Relaxed surfaces of LiO (P63/mmc)

Miller indices refer to the conventional cell with roughly a = 3.1 Å, c = 7.6 Å. A slab's termination, or an adsorbate's site, needn't be the most stable one. Unless it was free, the lattice is the bulk crystal's, which may come from another functional.

A (10-10) slab (16 Li and 16 O atoms), relaxed in r2SCAN:
32
Lattice="3.112 0 0 0 7.5964 0 0 0 25.7385" pbc="T T F"
Li 1.556 1.899 7.231
O 0 1.126 7.947
O 0 2.672 7.947
Li 1.556 3.853 8.946
Li 1.556 7.542 8.946
Li 0 1.899 9.74
O 0 4.938 9.677
O 0 6.456 9.677
O 1.556 1.135 10.639
O 1.556 2.663 10.639
Li 1.556 5.697 10.586
Li 0 3.816 11.521
Li 0 7.579 11.521
Li 1.556 1.899 12.434
O 1.556 4.934 12.402
O 1.556 6.461 12.402
O 0 1.135 13.337
O 0 2.663 13.337
Li 0 5.697 13.304
Li 1.556 0.018 14.218
Li 1.556 3.781 14.218
O 0 4.933 15.1
O 0 6.461 15.1
Li 0 1.899 15.152
Li 1.556 5.697 15.999
O 1.556 1.14 16.062
O 1.556 2.658 16.062
Li 0 0.055 16.792
Li 0 3.743 16.792
O 1.556 4.924 17.792
O 1.556 6.47 17.792
Li 0 5.697 18.508

A (20-21) slab (64 Li and 64 O atoms), relaxed in r2SCAN:
128
Lattice="6.2239 0 0 1.556 15.4299 0 0 0 24.7203" pbc="T T F"
Li 1.558 1.657 6.471
Li 4.67 1.663 6.467
O 3.116 0.781 7.039
O 6.224 0.782 7.04
O 3.114 2.304 7.304
O 6.226 2.305 7.305
Li 6.228 11.501 7.41
Li 1.616 9.042 7.717
Li 4.62 9.041 7.717
Li 3.115 14.864 7.841
Li 6.226 14.898 7.847
O 6.23 8.267 8.249
O 1.487 12.222 8.188
O 4.744 12.222 8.188
O 3.118 8.133 8.356
O 6.23 9.797 8.409
O 1.529 13.72 8.397
O 4.7 13.719 8.397
Li 1.559 3.278 8.487
Li 4.671 3.279 8.489
O 3.118 9.664 8.57
Li 3.116 1.231 8.943
Li 6.227 1.229 8.941
Li 3.116 12.683 8.975
Li 1.593 6.885 9.132
Li 4.64 6.884 9.133
Li 6.228 12.858 9.244
O 3.115 4.209 9.403
O 6.227 4.239 9.384
O 6.228 5.734 9.646
O 1.559 0.329 9.695
O 4.672 0.337 9.698
O 3.115 5.7 9.667
Li 1.585 10.82 9.687
Li 4.646 10.819 9.686
O 1.559 1.833 9.959
O 4.673 1.841 9.962
Li 3.117 8.703 10.243
Li 6.229 8.722 10.168
Li 1.554 4.803 10.425
Li 4.678 4.804 10.425
Li 1.601 14.456 10.359
Li 4.631 14.456 10.358
O 3.116 11.685 10.761
O 6.229 11.693 10.841
Li 3.12 2.803 11.018
Li 6.225 2.795 11.02
O 1.543 7.804 10.967
O 4.692 7.804 10.968
O 3.116 13.187 11.023
O 6.229 13.2 11.103
O 1.541 9.313 11.208
O 4.694 9.313 11.208
Li 4.673 0.749 11.587
Li 1.562 0.762 11.593
Li 6.229 6.518 11.642
Li 3.118 6.505 11.659
Li 1.58 12.299 11.819
Li 4.654 12.299 11.818
O 1.56 3.755 12.076
O 4.676 3.757 12.076
O 1.558 5.26 12.336
O 4.678 5.262 12.336
Li 3.118 10.269 12.342
Li 6.23 10.268 12.338
O 1.566 15.277 12.344
O 4.67 15.275 12.344
O 3.116 1.35 12.605
O 6.232 1.352 12.605
Li 1.544 8.238 12.862
Li 4.693 8.238 12.862
Li 3.118 14.019 13.039
Li 6.23 14.032 13.021
Li 6.23 4.345 13.087
Li 3.119 4.358 13.093
O 1.582 11.224 13.473
O 4.654 11.224 13.473
O 3.119 7.337 13.577
Li 1.567 2.313 13.661
Li 4.672 2.304 13.662
O 6.231 7.35 13.657
O 1.581 12.733 13.713
O 4.655 12.733 13.713
O 3.119 8.844 13.84
O 6.231 8.852 13.919
Li 3.114 0.303 14.256
Li 6.238 0.304 14.256
Li 1.523 6.081 14.322
Li 4.717 6.081 14.322
Li 6.23 11.834 14.437
Li 3.118 11.815 14.512
O 3.119 3.266 14.719
O 6.233 3.275 14.721
O 3.119 4.77 14.982
O 6.233 4.778 14.985
Li 1.539 9.717 14.993
Li 4.702 9.718 14.994
O 3.12 14.803 15.035
O 6.232 14.837 15.013
O 1.564 0.869 15.297
O 4.677 0.898 15.277
Li 3.12 7.679 15.437
Li 1.531 13.652 15.548
Li 4.708 13.653 15.548
Li 1.565 3.878 15.739
Li 4.675 3.876 15.738
Li 6.232 7.854 15.705
O 6.23 10.873 16.111
Li 3.121 1.828 16.192
Li 6.233 1.829 16.194
O 1.595 6.817 16.284
O 4.648 6.818 16.283
O 3.118 10.74 16.271
O 6.23 12.404 16.324
O 3.118 12.27 16.431
O 1.637 8.315 16.492
O 4.603 8.315 16.492
Li 3.122 5.639 16.833
Li 6.233 5.673 16.839
Li 1.508 11.495 16.963
Li 4.728 11.496 16.963
Li 3.12 9.036 17.271
O 1.566 2.802 17.376
O 4.677 2.803 17.376
O 1.567 4.325 17.641
O 4.676 4.326 17.641
Li 3.122 3.444 18.213
Li 6.234 3.45 18.209

A (10-11) slab (40 Li and 40 O atoms), relaxed in r2SCAN:
80
Lattice="6.2239 0 0 1.556 8.0603 0 0 0 26.7596" pbc="T T F"
Li 1.603 1.298 7.36
Li 4.609 1.313 7.363
Li 6.227 3.773 7.443
O 3.108 0.312 7.843
O 6.217 0.457 7.765
O 6.221 1.942 8.164
O 3.104 1.79 8.297
O 4.74 4.347 8.326
O 1.487 4.382 8.314
Li 3.147 6.998 8.423
Li 6.194 7.035 8.431
O 1.529 5.825 8.767
O 4.698 5.786 8.78
Li 3.111 4.682 9.179
Li 6.231 4.817 9.466
Li 1.584 2.74 9.581
Li 4.646 2.742 9.589
Li 6.224 0.596 9.735
Li 3.112 0.571 9.795
O 3.1 7.631 10.373
O 6.238 7.641 10.372
O 3.112 3.438 10.776
O 6.225 3.431 10.847
Li 1.596 6.245 10.822
Li 4.627 6.219 10.831
O 1.542 1.021 10.853
O 4.682 1.032 10.851
O 3.111 4.875 11.283
O 6.223 4.874 11.354
Li 1.571 3.866 11.912
Li 4.653 3.864 11.917
Li 3.116 1.782 12.114
Li 6.22 1.781 12.108
Li 6.228 7.739 12.297
Li 3.107 7.755 12.315
O 1.554 6.728 12.905
O 4.67 6.727 12.898
O 3.117 0.111 13.4
O 6.218 0.11 13.409
O 1.562 2.543 13.35
O 4.663 2.543 13.36
Li 6.227 5.347 13.376
Li 3.109 5.367 13.384
O 1.558 3.986 13.855
O 4.666 3.986 13.862
Li 6.229 2.959 14.445
Li 3.108 2.975 14.463
Li 4.664 0.872 14.646
Li 1.56 0.872 14.652
Li 1.541 6.848 14.847
Li 4.683 6.85 14.842
O 3.113 5.84 15.405
O 6.225 5.839 15.477
O 3.098 1.622 15.909
O 6.238 1.633 15.907
Li 1.516 4.469 15.938
Li 4.709 4.494 15.929
O 3.111 7.283 15.913
O 6.223 7.276 15.983
O 3.098 3.073 16.388
O 6.236 3.083 16.386
Li 1.556 2.058 17.024
Li 4.668 2.082 16.965
Li 4.689 7.972 17.171
Li 7.752 7.974 17.179
Li 3.105 5.897 17.293
Li 6.225 6.032 17.581
O 1.583 4.889 17.993
O 4.638 4.928 17.98
Li 3.141 3.679 18.328
Li 6.188 3.716 18.337
O 1.625 6.332 18.446
O 4.596 6.367 18.434
O 4.676 0.863 18.463
O 1.559 0.711 18.595
O 4.672 2.341 18.917
O 1.563 2.196 18.995
Li 3.109 6.941 19.316
Li 3.171 1.341 19.397
Li 6.177 1.356 19.4

A (0001) slab (16 Li and 16 O atoms), relaxed in r2SCAN:
32
Lattice="3.112 0 0 0 5.3901 0 0 0 29.2527" pbc="T T F"
Li 0 5.37 7.512
O 1.556 0.873 8.063
O 0 3.693 8.261
Li 0 1.927 8.773
Li 1.556 4.395 9.021
O 1.556 0.873 9.588
O 0 3.608 9.783
Li 0 0.015 10.816
Li 1.556 2.67 10.838
O 0 1.792 11.95
O 1.556 4.494 11.976
Li 1.556 0.893 12.737
Li 0 3.598 12.718
O 0 1.794 13.478
O 1.556 4.496 13.504
Li 1.556 2.707 14.624
Li 0 5.378 14.629
O 0 3.589 15.748
O 1.556 0.901 15.775
Li 0 1.802 16.516
Li 1.556 4.487 16.535
O 1.556 0.903 17.303
O 0 3.591 17.277
Li 0 0.025 18.415
Li 1.556 2.68 18.437
O 1.556 4.477 19.469
O 0 1.822 19.664
Li 0 3.69 20.232
Li 1.556 0.768 20.48
O 1.556 4.392 20.992
O 0 1.822 21.19
Li 1.556 2.715 21.741
